Relaxed crystal structures

NiIr3O6 (P2/m), relaxed in r2SCAN:
{"group": "P2/m", "cell": {"a": 6.053, "b": 3.105, "c": 6.185, "beta": 109.32}, "sites": [["Ni", "1a", 0, 0, 0], ["Ir", "1e", 0.5, 0.5, 0], ["Ir", "1f", 0, 0.5, 0.5], ["Ir", "1g", 0.5, 0, 0.5], ["O", "2m", 0.1894, 0, 0.4903], ["O", "2m", 0.3987, 0, 0.1612], ["O", "2n", 0.1315, 0.5, 0.8477]]}

Ni3AlO6 (R3), relaxed in r2SCANh:
{"group": "R3", "cell": {"a": 4.812, "c": 13.208}, "sites": [["Ni", "3a", 0, 0, 0], ["Ni", "3a", 0, 0, 0.1936], ["Ni", "3a", 0, 0, 0.4904], ["Al", "3a", 0, 0, 0.6899], ["O", "9b", 0.0443, 0.6844, 0.7572], ["O", "9b", 0.0189, 0.3587, 0.2648]]}

Ni3AlO6 (P-3m1), relaxed in r2SCANh:
{"group": "P-3m1", "cell": {"a": 5.654, "c": 14.04}, "sites": [["Ni", "1a", 0, 0, 0], ["Ni", "2d", "1/3", "2/3", 0.3269], ["Ni", "3f", 0.5, 0, 0.5], ["Ni", "6i", 0.1698, 0.8302, 0.1659], ["Al", "2c", 0, 0, 0.3698], ["Al", "2d", "1/3", "2/3", 0.9466], ["O", "2c", 0, 0, 0.2472], ["O", "2d", "1/3", "2/3", 0.0715], ["O", "2d", "1/3", "2/3", 0.5588], ["O", "6i", 0.1594, 0.8406, 0.9067], ["O", "6i", 0.1736, 0.8264, 0.4132], ["O", "6i", 0.4779, 0.5221, 0.2393]]}

BaMn3O6 (Pnma), relaxed in r2SCAN:
{"group": "Pnma", "cell": {"a": 9.471, "b": 8.445, "c": 12.792}, "sites": [["Ba", "8d", 0.7574, 0.5262, 0.6834], ["Mn", "4c", 0.4162, 0.25, 0.0863], ["Mn", "8d", 0.4133, 0.5863, 0.0782], ["Mn", "4c", 0.413, 0.25, 0.585], ["Mn", "8d", 0.423, 0.5877, 0.5873], ["O", "4c", 0.1983, 0.25, 0.133], ["O", "8d", 0.2123, 0.5777, 0.1133], ["O", "4c", 0.1275, 0.25, 0.479], ["O", "8d", 0.1032, 0.5866, 0.4794], ["O", "4c", 0.5515, 0.25, 0.8306], ["O", "8d", 0.5443, 0.5741, 0.8255], ["O", "4c", 0.4355, 0.25, 0.4107], ["O", "8d", 0.4499, 0.588, 0.421]]}
